Relaxed structures from a DFT study of CH2CH2I adsorbed on Ni(111)

They can include metastable forms and reference structures, such as a clean host or a free molecule. Learned potentials proposed many of the starting structures, and made any amorphous part.

A slab (C2H4INi64, net moment 39.2 μB), relaxed in rev-vdW-DF2 with the first 32 atoms held:
71
Lattice="9.8909 0 0 -4.9455 8.5658 0 0 0 25" pbc="T T F"
Ni 0 0 6
Ni 2.473 0 6
Ni 4.946 0 6
Ni 7.418 0 6
Ni -1.236 2.141 6
Ni 1.236 2.141 6
Ni 3.709 2.141 6
Ni 6.182 2.141 6
Ni -2.473 4.283 6
Ni 0 4.283 6
Ni 2.473 4.283 6
Ni 4.946 4.283 6
Ni -3.709 6.424 6
Ni -1.236 6.424 6
Ni 1.236 6.424 6
Ni 3.709 6.424 6
Ni 0 1.428 8.019
Ni 2.473 1.428 8.019
Ni 4.946 1.428 8.019
Ni 7.418 1.428 8.019
Ni -1.236 3.569 8.019
Ni 1.236 3.569 8.019
Ni 3.709 3.569 8.019
Ni 6.182 3.569 8.019
Ni -2.473 5.71 8.019
Ni 0 5.71 8.019
Ni 2.473 5.71 8.019
Ni 4.946 5.71 8.019
Ni -3.709 7.852 8.019
Ni -1.236 7.852 8.019
Ni 1.236 7.852 8.019
Ni 3.709 7.852 8.019
Ni 1.239 0.715 10.026
Ni 3.715 0.713 10.037
Ni 6.184 0.712 10.038
Ni 8.659 0.715 10.027
Ni 4.949 2.849 10.039
Ni 0.003 2.856 10.028
Ni -1.232 4.996 10.028
Ni 1.238 4.995 10.027
Ni 3.71 4.992 10.025
Ni 6.188 4.992 10.025
Ni -2.467 7.135 10.023
Ni 2.476 7.134 10.023
Ni 4.949 7.136 10.031
Ni 0.004 7.154 10.046
Ni 2.488 2.846 10.051
Ni 7.409 2.845 10.052
Ni -1.219 2.14 12.028
Ni 1.226 2.142 12.027
Ni -2.463 4.289 12.026
Ni 0.003 4.286 12.029
Ni 2.47 4.29 12.025
Ni 4.949 4.315 12.003
Ni -3.703 6.422 12.028
Ni -1.233 6.423 12.019
Ni 1.242 6.424 12.02
Ni 3.713 6.422 12.028
Ni -2.498 8.546 12.008
Ni 2.507 8.544 12.009
Ni -4.941 8.562 12.03
Ni 4.949 0.014 12.089
Ni 3.686 2.137 12.079
Ni 6.212 2.134 12.081
C 4.937 1.4 13.664
H 5.836 2.048 13.915
H 4.056 2.082 13.899
H -0.964 8.239 14.632
H 0.843 8.187 14.641
C 4.902 0.265 14.655
I 4.916 1.094 16.732

A slab (C2H4INi64, net moment 38.9 μB), relaxed in rev-vdW-DF2 with the first 32 atoms held:
71
Lattice="9.8909 0 0 -4.9455 8.5658 0 0 0 25" pbc="T T F"
Ni 0 0 6
Ni 2.473 0 6
Ni 4.946 0 6
Ni 7.418 0 6
Ni -1.236 2.141 6
Ni 1.236 2.141 6
Ni 3.709 2.141 6
Ni 6.182 2.141 6
Ni -2.473 4.283 6
Ni 0 4.283 6
Ni 2.473 4.283 6
Ni 4.946 4.283 6
Ni -3.709 6.424 6
Ni -1.236 6.424 6
Ni 1.236 6.424 6
Ni 3.709 6.424 6
Ni 0 1.428 8.019
Ni 2.473 1.428 8.019
Ni 4.946 1.428 8.019
Ni 7.418 1.428 8.019
Ni -1.236 3.569 8.019
Ni 1.236 3.569 8.019
Ni 3.709 3.569 8.019
Ni 6.182 3.569 8.019
Ni -2.473 5.71 8.019
Ni 0 5.71 8.019
Ni 2.473 5.71 8.019
Ni 4.946 5.71 8.019
Ni -3.709 7.852 8.019
Ni -1.236 7.852 8.019
Ni 1.236 7.852 8.019
Ni 3.709 7.852 8.019
Ni 1.244 0.711 10.02
Ni 3.717 0.728 10.048
Ni 6.186 0.713 10.02
Ni 8.661 0.723 10.041
Ni 0.002 2.858 10.03
Ni 2.482 2.857 10.033
Ni 4.95 2.862 10.042
Ni 7.43 2.857 10.033
Ni -1.233 4.991 10.035
Ni 3.72 4.988 10.032
Ni -2.469 7.13 10.026
Ni 0.004 7.133 10.024
Ni 2.478 7.133 10.017
Ni 4.955 7.132 10.015
Ni 1.247 4.983 10.053
Ni 6.182 4.973 10.076
Ni 1.235 2.103 11.995
Ni 6.196 2.106 11.991
Ni 0.045 4.311 12.049
Ni -3.703 6.439 12.023
Ni -1.229 6.449 12.018
Ni 1.249 6.443 12.018
Ni 3.711 6.454 11.992
Ni -4.93 8.543 12.018
Ni 2.473 8.548 12.021
Ni -2.468 8.556 12.025
Ni 0.011 8.557 12.026
Ni 3.711 2.12 12.078
Ni 8.663 2.082 12.065
Ni -2.484 4.302 12.071
Ni 2.481 4.288 12.061
Ni 4.96 4.296 12.159
C 3.682 3.58 13.726
H 3.646 2.496 14.009
H 2.708 4.076 13.98
C 4.871 4.296 14.123
I -1.108 3.524 14.175
H 5.703 3.73 14.549
H 4.761 5.31 14.521

A slab (C2H4INi64, net moment 39.3 μB), relaxed in rev-vdW-DF2 with the first 32 atoms held:
71
Lattice="9.8909 0 0 -4.9455 8.5658 0 0 0 25" pbc="T T F"
Ni 0 0 6
Ni 2.473 0 6
Ni 4.946 0 6
Ni 7.418 0 6
Ni -1.236 2.141 6
Ni 1.236 2.141 6
Ni 3.709 2.141 6
Ni 6.182 2.141 6
Ni -2.473 4.283 6
Ni 0 4.283 6
Ni 2.473 4.283 6
Ni 4.946 4.283 6
Ni -3.709 6.424 6
Ni -1.236 6.424 6
Ni 1.236 6.424 6
Ni 3.709 6.424 6
Ni 0 1.428 8.019
Ni 2.473 1.428 8.019
Ni 4.946 1.428 8.019
Ni 7.418 1.428 8.019
Ni -1.236 3.569 8.019
Ni 1.236 3.569 8.019
Ni 3.709 3.569 8.019
Ni 6.182 3.569 8.019
Ni -2.473 5.71 8.019
Ni 0 5.71 8.019
Ni 2.473 5.71 8.019
Ni 4.946 5.71 8.019
Ni -3.709 7.852 8.019
Ni -1.236 7.852 8.019
Ni 1.236 7.852 8.019
Ni 3.709 7.852 8.019
Ni 1.24 0.713 10.026
Ni 3.713 0.713 10.028
Ni 6.186 0.718 10.041
Ni 8.658 0.719 10.04
Ni 7.424 2.848 10.043
Ni 2.474 2.85 10.032
Ni -1.23 4.995 10.021
Ni 1.239 4.988 10.026
Ni 3.711 4.989 10.025
Ni 6.183 4.994 10.023
Ni -2.469 7.136 10.031
Ni 0.007 7.136 10.026
Ni 2.476 7.141 10.029
Ni 4.946 7.136 10.026
Ni -0.012 2.842 10.052
Ni 4.962 2.844 10.055
Ni 2.475 0 12.03
Ni 1.232 2.136 12.028
Ni 3.707 2.137 12.029
Ni -2.468 4.325 11.996
Ni 0.005 4.283 12.02
Ni 2.473 4.277 12.028
Ni 4.939 4.293 12.022
Ni -3.707 6.428 12.027
Ni -1.231 6.427 12.027
Ni 1.234 6.411 12.021
Ni 3.717 6.409 12.018
Ni 2.482 8.524 12.026
Ni -4.925 8.556 12.013
Ni -0.015 8.552 12.014
Ni 6.191 2.15 12.105
Ni 8.631 2.139 12.136
C 7.5 1.981 13.825
H 6.396 2.236 13.934
H 2.327 8.36 14.119
H 8.01 2.829 14.316
C 7.773 0.69 14.541
H 8.836 0.488 14.711
I 6.892 0.745 16.584

A slab (C2H4INi64, net moment 39.1 μB), relaxed in rev-vdW-DF2 with the first 32 atoms held:
71
Lattice="9.8909 0 0 -4.9455 8.5658 0 0 0 25" pbc="T T F"
Ni 0 0 6
Ni 2.473 0 6
Ni 4.946 0 6
Ni 7.418 0 6
Ni -1.236 2.141 6
Ni 1.236 2.141 6
Ni 3.709 2.141 6
Ni 6.182 2.141 6
Ni -2.473 4.283 6
Ni 0 4.283 6
Ni 2.473 4.283 6
Ni 4.946 4.283 6
Ni -3.709 6.424 6
Ni -1.236 6.424 6
Ni 1.236 6.424 6
Ni 3.709 6.424 6
Ni 0 1.428 8.019
Ni 2.473 1.428 8.019
Ni 4.946 1.428 8.019
Ni 7.418 1.428 8.019
Ni -1.236 3.569 8.019
Ni 1.236 3.569 8.019
Ni 3.709 3.569 8.019
Ni 6.182 3.569 8.019
Ni -2.473 5.71 8.019
Ni 0 5.71 8.019
Ni 2.473 5.71 8.019
Ni 4.946 5.71 8.019
Ni -3.709 7.852 8.019
Ni -1.236 7.852 8.019
Ni 1.236 7.852 8.019
Ni 3.709 7.852 8.019
Ni 1.245 0.709 10.024
Ni 3.725 0.705 10.036
Ni 8.656 0.718 10.033
Ni 2.483 2.85 10.024
Ni 4.965 2.842 10.042
Ni 7.42 2.848 10.036
Ni -0.003 2.851 10.034
Ni -1.24 4.995 10.041
Ni 1.242 5.001 10.024
Ni 3.716 4.991 10.018
Ni 6.195 4.99 10.031
Ni -2.461 7.129 10.032
Ni 0.008 7.136 10.039
Ni 2.468 7.133 10.029
Ni 4.949 7.136 10.023
Ni 6.178 0.722 10.059
Ni 2.453 0.008 12.018
Ni 1.249 2.133 12.02
Ni 3.705 2.142 12.015
Ni 0.039 4.267 11.993
Ni 2.491 4.266 12.015
Ni 4.924 4.297 12.002
Ni 3.73 6.416 12.018
Ni 6.169 6.425 12.014
Ni 2.509 8.539 11.998
Ni -4.934 8.56 12.021
Ni 4.942 0.011 12.075
Ni -1.222 2.135 12.077
Ni 7.413 4.276 12.063
Ni -1.271 6.412 12.054
Ni 1.284 6.399 12.07
Ni 6.179 2.14 12.166
C 7.454 2.899 13.747
H 8.415 2.393 14.021
H 7.506 3.989 14.003
C 6.245 2.216 14.132
I -0.014 6.991 14.195
H 6.324 1.208 14.55
H 5.413 2.807 14.527

A slab (C2H4INi64, net moment 39.2 μB), relaxed in rev-vdW-DF2 with the first 32 atoms held:
71
Lattice="9.8909 0 0 -4.9455 8.5658 0 0 0 25" pbc="T T F"
Ni 0 0 6
Ni 2.473 0 6
Ni 4.946 0 6
Ni 7.418 0 6
Ni -1.236 2.141 6
Ni 1.236 2.141 6
Ni 3.709 2.141 6
Ni 6.182 2.141 6
Ni -2.473 4.283 6
Ni 0 4.283 6
Ni 2.473 4.283 6
Ni 4.946 4.283 6
Ni -3.709 6.424 6
Ni -1.236 6.424 6
Ni 1.236 6.424 6
Ni 3.709 6.424 6
Ni 0 1.428 8.019
Ni 2.473 1.428 8.019
Ni 4.946 1.428 8.019
Ni 7.418 1.428 8.019
Ni -1.236 3.569 8.019
Ni 1.236 3.569 8.019
Ni 3.709 3.569 8.019
Ni 6.182 3.569 8.019
Ni -2.473 5.71 8.019
Ni 0 5.71 8.019
Ni 2.473 5.71 8.019
Ni 4.946 5.71 8.019
Ni -3.709 7.852 8.019
Ni -1.236 7.852 8.019
Ni 1.236 7.852 8.019
Ni 3.709 7.852 8.019
Ni 1.24 0.725 10.046
Ni 3.712 0.712 10.027
Ni 6.186 0.713 10.031
Ni 8.66 0.712 10.028
Ni 0.016 2.846 10.047
Ni 2.465 2.846 10.046
Ni 4.946 2.853 10.031
Ni 7.425 2.853 10.031
Ni -1.231 4.991 10.031
Ni 1.24 4.993 10.027
Ni 3.711 4.991 10.031
Ni 6.185 4.993 10.029
Ni -2.471 7.139 10.031
Ni 0.003 7.135 10.031
Ni 2.478 7.135 10.031
Ni 4.951 7.139 10.031
Ni 3.72 2.139 12.019
Ni 6.185 2.139 12.03
Ni 8.65 2.14 12.019
Ni -2.472 4.282 12.028
Ni 0 4.285 12.019
Ni 2.478 4.285 12.018
Ni 4.951 4.282 12.029
Ni -1.232 6.421 12.029
Ni 1.24 6.424 12.028
Ni 3.711 6.421 12.03
Ni 6.185 6.416 12.024
Ni -2.463 8.556 12.021
Ni 0.007 8.562 12.028
Ni 2.473 8.562 12.028
Ni 4.942 8.558 12.02
Ni 1.241 2.139 12.199
C 1.256 2.177 14.171
H 0.341 0.204 14.485
H 2.15 0.193 14.48
H 0.363 2.744 14.473
H 2.156 2.734 14.47
C 1.25 0.784 14.702
I 1.258 0.876 16.93
